Relaxed point defects in Ag3InGa2Se6 (I-4)

Each is one defect in a periodic cell, named by the atoms that it adds and removes. Nearby atoms may have rearranged, and its site needn't be the most stable one. Unless it was free, the lattice is the bulk crystal's, which may come from another functional.

One Ag vacancy (Ag53Ga36In18Se108, charge -1), relaxed in r2SCAN+rVV10:
215
Lattice="18.0818 0 0 0 18.0818 0 9.0409 9.0409 16.8429" pbc="T T T"
Ga 9.044 3.006 0.002
Ga 15.118 2.961 0.019
Ag 6.011 6.006 0.007
Ag 12.08 6.007 0.023
Ag 6.005 12.073 0.024
Ga 2.965 15.115 0.018
Ga 9.04 15.073 0
Ag 5.978 18.085 0.023
Ag 12.11 18.068 0.013
Se 16.759 1.614 1.128
Se 1.33 16.465 1.131
Se 10.566 1.683 1.341
Se 4.524 7.722 1.343
Se 10.552 7.708 1.347
Se 16.591 7.71 1.337
Se 1.492 10.37 1.336
Se 7.529 10.368 1.35
Se 13.553 10.358 1.342
Se 7.525 16.395 1.348
Se 4.493 1.678 1.382
Se 1.521 4.336 1.362
Se 7.529 4.326 1.357
Se 13.594 4.311 1.353
Se 10.555 13.748 1.351
Se 16.563 13.744 1.359
Se 4.492 13.77 1.352
Se 13.594 16.401 1.38
Ga 18.056 2.967 2.626
Ga 18.108 15.116 2.623
Ag 2.873 17.977 2.578
Ag 15.21 18.19 2.573
Ga 6.015 2.996 2.7
Ga 12.08 3.001 2.694
Ag 3.028 6.024 2.704
Ag 9.045 6.012 2.712
Ag 15.083 6.029 2.707
Ga 6.025 9.041 2.703
Ga 12.051 9.037 2.7
Ga 18.086 9.039 2.7
Ag 3 12.057 2.703
Ag 9.043 12.061 2.709
Ag 15.056 12.055 2.703
Ga 6.007 15.078 2.698
Ga 12.068 15.08 2.693
Ag 9.044 18.085 2.706
Se 16.698 4.407 4.033
Se 19.467 13.675 4.031
Se 4.612 16.54 4.016
Se 16.697 16.513 4.021
Se 13.47 19.617 4.012
Se 19.468 19.652 4.024
Se 4.653 4.447 4.072
Se 10.689 4.432 4.059
Se 7.409 7.597 4.057
Se 13.435 7.599 4.058
Se 19.461 7.594 4.061
Se 4.64 10.478 4.063
Se 10.668 10.472 4.065
Se 16.705 10.483 4.061
Se 7.393 13.637 4.058
Se 13.428 13.631 4.069
Se 10.67 16.497 4.064
Se 7.413 19.66 4.069
Ag 2.992 3 5.505
Ag 9.045 3.01 5.53
Ag 15.05 2.994 5.51
Ag 3.004 9.042 5.535
Ag 9.03 9.034 5.529
Ag 15.073 9.032 5.526
Ag 3.028 15.087 5.518
Ag 9.027 15.073 5.523
Ag 15.091 15.082 5.501
In 18.082 18.082 5.547
In 6.033 6.023 5.597
In 12.052 6.022 5.588
In 18.074 5.988 5.56
In 6.026 12.054 5.593
In 12.046 12.055 5.595
In 18.091 12.092 5.557
In 6.008 18.08 5.574
In 12.072 18.078 5.569
Se 16.486 19.488 7.047
Se 7.641 4.616 7.071
Se 13.661 4.608 7.057
Se 19.692 4.614 7.06
Se 4.432 7.443 7.067
Se 10.45 7.435 7.063
Se 16.493 7.419 7.051
Se 7.629 10.641 7.068
Se 13.658 10.641 7.06
Se 19.671 10.662 7.054
Se 4.424 13.472 7.064
Se 10.437 13.462 7.068
Se 16.478 13.471 7.06
Se 7.619 16.681 7.06
Se 13.666 16.665 7.054
Se 19.675 16.676 7.052
Se 4.418 19.499 7.058
Se 10.465 19.482 7.057
Ga 9.041 6.033 8.433
Ga 15.069 6.027 8.412
Ga 21.101 6.03 8.418
Ag 6.03 9.04 8.449
Ag 12.046 9.045 8.428
Ag 18.078 9.04 8.429
Ga 9.038 12.047 8.436
Ga 15.067 12.056 8.417
Ga 21.093 12.055 8.419
Ag 6.027 15.075 8.436
Ag 12.048 15.078 8.417
Ag 18.077 15.079 8.429
Ga 9.043 18.084 8.418
Ga 15.076 18.084 8.404
Ga 21.083 18.085 8.404
Ag 6.021 21.093 8.427
Ag 12.047 21.099 8.424
Ag 18.075 21.095 8.415
Se 7.637 7.439 9.796
Se 13.653 7.431 9.78
Se 19.705 7.447 9.787
Se 10.446 10.64 9.795
Se 16.461 10.637 9.791
Se 22.507 10.653 9.789
Se 7.622 13.457 9.789
Se 13.648 13.462 9.78
Se 19.683 13.467 9.78
Se 10.441 16.664 9.788
Se 16.479 16.683 9.788
Se 22.501 16.691 9.777
Se 7.642 19.503 9.783
Se 13.658 19.482 9.771
Se 19.682 19.494 9.778
Se 10.458 22.707 9.79
Se 16.48 22.702 9.779
Se 22.514 22.707 9.786
In 15.064 15.069 11.249
In 21.096 15.078 11.245
In 15.065 21.092 11.243
In 21.098 21.097 11.25
In 9.04 9.041 11.291
In 21.132 9.028 11.281
In 15.028 9.052 11.277
Ag 18.087 12.045 11.32
Ag 12.037 12.067 11.338
In 9.039 15.051 11.269
Ag 12.055 18.079 11.321
Ag 18.092 18.089 11.331
Ag 24.12 18.088 11.321
In 9.04 21.115 11.27
Ag 12.044 24.129 11.348
Ag 18.091 24.115 11.318
Ag 24.132 24.094 11.339
Ag 24.123 12.033 11.351
Se 10.609 7.654 12.817
Se 16.637 7.663 12.775
Se 22.714 7.655 12.812
Se 7.475 10.426 12.821
Se 13.455 10.426 12.817
Se 19.53 10.414 12.784
Se 10.577 13.652 12.826
Se 16.641 13.683 12.78
Se 22.67 13.693 12.771
Se 13.482 16.434 12.787
Se 7.462 16.45 12.781
Se 19.527 16.455 12.79
Se 10.62 19.711 12.777
Se 16.637 19.712 12.783
Se 22.685 19.728 12.781
Se 7.505 22.51 12.833
Se 13.495 22.47 12.775
Se 19.526 22.48 12.786
Ga 18.081 9.037 14.137
Ag 21.094 12.068 14.139
Ga 12.044 15.041 14.14
Ga 24.124 15.049 14.142
Ga 18.078 15.069 14.134
Ag 9.041 18.081 14.143
Ag 15.059 18.079 14.145
Ag 21.11 18.093 14.145
Ga 12.04 21.109 14.141
Ga 18.08 21.097 14.133
Ga 24.12 21.115 14.141
Ag 15.067 24.107 14.142
Ag 21.099 24.125 14.149
Ga 24.155 9.017 14.213
Ga 12.005 9.066 14.211
Ag 15.073 12.042 14.155
Ag 9.146 11.917 14.272
Ag 8.938 24.253 14.273
Se 16.754 10.525 15.51
Se 22.784 10.56 15.481
Se 13.357 13.538 15.495
Se 25.443 13.53 15.464
Se 19.403 13.573 15.5
Se 10.724 16.555 15.497
Se 16.75 16.563 15.498
Se 22.791 16.561 15.489
Se 13.372 19.6 15.491
Se 19.408 19.597 15.495
Se 25.437 19.602 15.497
Se 10.719 22.631 15.461
Se 16.756 22.592 15.499
Se 22.81 22.626 15.493
Se 13.376 25.607 15.483
Se 19.411 25.632 15.506
Se 10.663 10.371 15.712
Se 25.502 25.799 15.712
Ga 12.013 12.009 16.823
Ag 27.111 15.015 16.836
Ga 12.043 18.081 16.831
Ga 18.081 18.08 16.84
Ga 24.115 18.078 16.833
Ag 9.052 21.146 16.83
Ag 21.111 21.115 16.832
Ga 24.158 24.157 16.819
